Relaxed point defects in Sn3GeO5 (P21)

Each is one defect in a periodic cell, named by the atoms that it adds and removes. Nearby atoms may have rearranged, and its site needn't be the most stable one. Unless it was free, the lattice is the bulk crystal's, which may come from another functional.

One interstitial Mg atom (Ge8MgO40Sn24, charge +2), loosely relaxed in r2SCAN:
73
Lattice="0.6586 0 -10.9762 0.3293 -10.0305 -5.4881 -10.4548 0 -5.4776" pbc="T T T"
O -7.83 -8.803 -20.369
Ge -7.127 -9.811 -19.017
Sn -8.716 -7.212 -19.049
O -5.487 -9.333 -18.553
O -8.215 -8.964 -17.804
O -2.686 -8.902 -17.629
O -8.884 -3.248 -17.137
Sn -4.115 -9.982 -16.308
Sn -4.432 -5.033 -16.242
Sn -7.086 -7.476 -16.031
O -5.262 -8.39 -15.604
O -6.075 -4.023 -15.308
O -8.125 -9.025 -14.936
O -2.743 -9.173 -14.736
Mg -1.052 -8.013 -14.451
O -8.722 -4.309 -14.409
O -3.303 -4.186 -14.396
O -6.771 -6.526 -14.033
Ge -7.044 -4.76 -13.99
Ge -1.677 -4.776 -13.886
Sn -4.726 -7.603 -13.693
O -1.679 -6.475 -13.554
Sn -9.72 -2.56 -13.612
Ge -7.507 -9.816 -13.458
Sn -4.338 -2.501 -13.545
O -7.748 -1.509 -13.504
O -2.37 -1.494 -13.282
O -0.565 -9.425 -13.126
O -5.872 -9.317 -12.935
O -6.386 -4.073 -12.488
O -0.929 -3.91 -12.5
O -8.541 -9.051 -12.168
O -3.123 -9.292 -11.995
O -3.773 -3.377 -11.66
O -9.128 -3.278 -11.673
Sn -7.227 -2.475 -11.265
Sn -1.919 -2.521 -11.15
Sn -7.483 -7.538 -10.992
Sn 0.64 -4.982 -10.971
Sn -2.297 -7.609 -10.852
Sn -10.028 -4.986 -10.867
Sn -4.771 -5.042 -10.911
O -0.389 -8.408 -10.432
O -5.745 -8.479 -10.291
O -1.041 -4.265 -9.861
O -6.393 -4.102 -9.823
O -3.263 -9.055 -9.373
O -3.664 -4.371 -8.878
O -9.082 -4.188 -8.888
Sn 0.354 -7.652 -8.583
Ge -7.407 -4.651 -8.467
Sn -5.103 -7.704 -8.423
O -7.439 -6.444 -8.392
Ge -1.983 -4.796 -8.448
O -1.802 -6.579 -8.179
Sn -10.114 -2.465 -8.089
Ge -2.454 -9.795 -7.974
Sn -4.704 -2.679 -8.042
O -8.088 -1.526 -7.922
O -2.661 -1.811 -7.847
Ge -2.534 -0.076 -7.823
O -0.745 -9.331 -7.72
O -1.266 -4.081 -6.98
O -6.711 -3.969 -6.991
O -4.092 -3.468 -6.158
Sn -2.413 -7.012 -6.147
Sn 0.251 -0.001 -5.823
Sn 0.151 -9.845 -5.684
Sn -7.652 -2.453 -5.711
Sn -2.224 -2.655 -5.635
Sn -5.139 -0.172 -5.495
O -0.809 -8.073 -5.199
O -1.339 -4.282 -4.333

One interstitial Mg atom (Ge8MgO40Sn24), loosely relaxed in r2SCAN:
73
Lattice="0.6586 0 -10.9762 0.3293 -10.0305 -5.4881 -10.4548 0 -5.4776" pbc="T T T"
O -7.874 -8.972 -20.25
Ge -7.143 -9.673 -18.797
O -5.461 -9.225 -18.416
O -2.748 -9.334 -17.667
O -8.115 -8.957 -17.465
O -8.904 -3.333 -17.216
Sn -4.468 -4.92 -16.409
Sn -1.894 -7.62 -16.304
Sn -9.533 -9.917 -16.218
Sn -7.184 -7.356 -16.151
O -0.063 -8.543 -15.828
O -5.378 -8.313 -15.691
O -5.889 -3.97 -15.086
O -2.858 -9.068 -15.001
O -8.127 -8.949 -14.814
O -8.665 -4.163 -14.424
O -3.221 -4.164 -14.373
Sn -9.448 -2.095 -14.329
O -1.554 -6.696 -14.071
O -6.831 -6.484 -13.975
Sn 0.561 -7.703 -13.939
Ge -1.675 -4.955 -13.895
Ge -7.058 -4.728 -13.928
Sn -4.829 -7.521 -13.779
Ge -2.121 -9.805 -13.545
Sn -4.603 -2.673 -13.433
Ge -7.508 -9.741 -13.332
O -7.691 -1.406 -13.264
O -0.459 -9.349 -13.116
O -5.848 -9.232 -12.943
O -1.059 -4.248 -12.383
O -6.436 -3.981 -12.422
O -3.109 -9.207 -12.173
O -8.512 -9.1 -11.993
O -3.81 -3.459 -11.585
O -9.353 -3.431 -11.336
Sn -1.917 -2.62 -11.229
Sn -7.489 -2.544 -11.087
Sn -4.756 -9.988 -10.98
Sn -4.768 -0.013 -10.995
Sn -2.169 -7.523 -10.88
Sn 0.633 -5.01 -10.933
Sn -7.661 -7.526 -10.605
Sn -4.764 -5.044 -10.648
O -0.26 -8.278 -10.305
O -5.769 -8.343 -10.184
O -0.983 -3.974 -9.8
O -6.387 -4.06 -9.694
O -3.172 -8.945 -9.551
O -9.035 -4.39 -8.756
O -3.633 -4.255 -8.801
O -1.812 -6.549 -8.743
Ge -1.951 -4.801 -8.515
Sn 0.143 -7.424 -8.374
O -7.103 -6.555 -8.392
Ge -7.358 -4.803 -8.371
Sn -5.121 -7.515 -8.313
Ge -2.488 -9.83 -8.153
Sn -10.039 -2.585 -8.182
O -2.545 -1.546 -8.195
Sn -4.501 -2.452 -7.908
O -8.055 -1.476 -7.851
O -0.854 -9.21 -7.728
O -1.267 -4.353 -6.97
O -6.77 -4.076 -6.844
Sn -0.743 -2.275 -6.644
O -4.114 -3.204 -5.979
Sn -7.696 -2.42 -5.739
Sn 0.202 -5.167 -5.278
Mg -2.759 -2.742 -4.605
O -1.326 -4.138 -4.164
O -2.926 -1.522 -3.018
Sn -0.193 -0.109 -0.391

One interstitial Mg atom (Ge8MgO40Sn24, charge +1, atomic moments summing to 0.6 μB), loosely relaxed in r2SCAN:
73
Lattice="0.6586 0 -10.9762 0.3293 -10.0305 -5.4881 -10.4548 0 -5.4776" pbc="T T T"
O -7.897 -8.978 -20.27
Ge -7.164 -9.672 -18.814
O -5.486 -9.234 -18.425
O -2.751 -9.327 -17.647
O -8.127 -8.974 -17.47
O -8.906 -3.335 -17.184
Sn -4.464 -4.929 -16.425
Sn -1.922 -7.596 -16.282
Sn -9.513 -9.926 -16.192
Sn -7.173 -7.364 -16.156
O -0.057 -8.459 -15.82
O -5.367 -8.31 -15.694
O -5.88 -3.967 -15.108
O -2.856 -9.069 -14.98
O -8.108 -8.961 -14.814
O -8.639 -4.17 -14.453
O -3.225 -4.164 -14.375
Sn -9.397 -2.17 -14.353
O -1.545 -6.678 -14.084
O -6.823 -6.494 -13.983
Ge -7.032 -4.741 -13.952
Sn 0.549 -7.673 -13.901
Ge -1.666 -4.939 -13.911
Sn -4.819 -7.532 -13.776
Ge -2.112 -9.804 -13.532
Sn -4.616 -2.665 -13.413
Ge -7.507 -9.741 -13.323
O -7.713 -1.411 -13.31
O -0.444 -9.361 -13.121
O -5.849 -9.238 -12.929
O -1.029 -4.234 -12.41
O -6.429 -3.973 -12.447
O -3.09 -9.231 -12.142
O -8.534 -9.088 -12.009
O -3.805 -3.472 -11.587
O -9.377 -3.382 -11.431
Sn -1.921 -2.63 -11.241
Sn -7.487 -2.552 -11.083
Sn -4.758 -9.991 -10.965
Sn 0.611 -5.051 -10.981
Sn -4.771 -0.013 -10.992
Sn -2.158 -7.546 -10.854
Sn -4.756 -5.06 -10.653
Sn -7.653 -7.507 -10.605
O -0.259 -8.309 -10.253
O -5.773 -8.347 -10.175
O -0.988 -4.012 -9.824
O -6.398 -4.064 -9.724
O -3.162 -8.95 -9.517
O -9.036 -4.327 -8.785
O -3.635 -4.268 -8.808
O -1.812 -6.577 -8.715
Ge -1.959 -4.827 -8.535
O -7.13 -6.542 -8.414
Ge -7.367 -4.789 -8.394
Sn -5.136 -7.521 -8.304
Sn 0.153 -7.431 -8.34
O -2.519 -1.553 -8.183
Ge -2.478 -9.829 -8.118
Sn -10.051 -2.563 -8.143
Sn -4.485 -2.447 -7.933
O -8.054 -1.48 -7.827
O -0.828 -9.249 -7.653
O -1.289 -4.349 -6.99
O -6.771 -4.061 -6.869
Sn -0.815 -2.309 -6.653
O -4.109 -3.204 -6
Sn -7.67 -2.44 -5.761
Sn 0.218 -5.128 -5.287
Mg -2.846 -2.737 -4.558
O -1.336 -4.083 -4.184
O -2.899 -1.515 -2.995
Sn -0.175 -0.028 -0.312
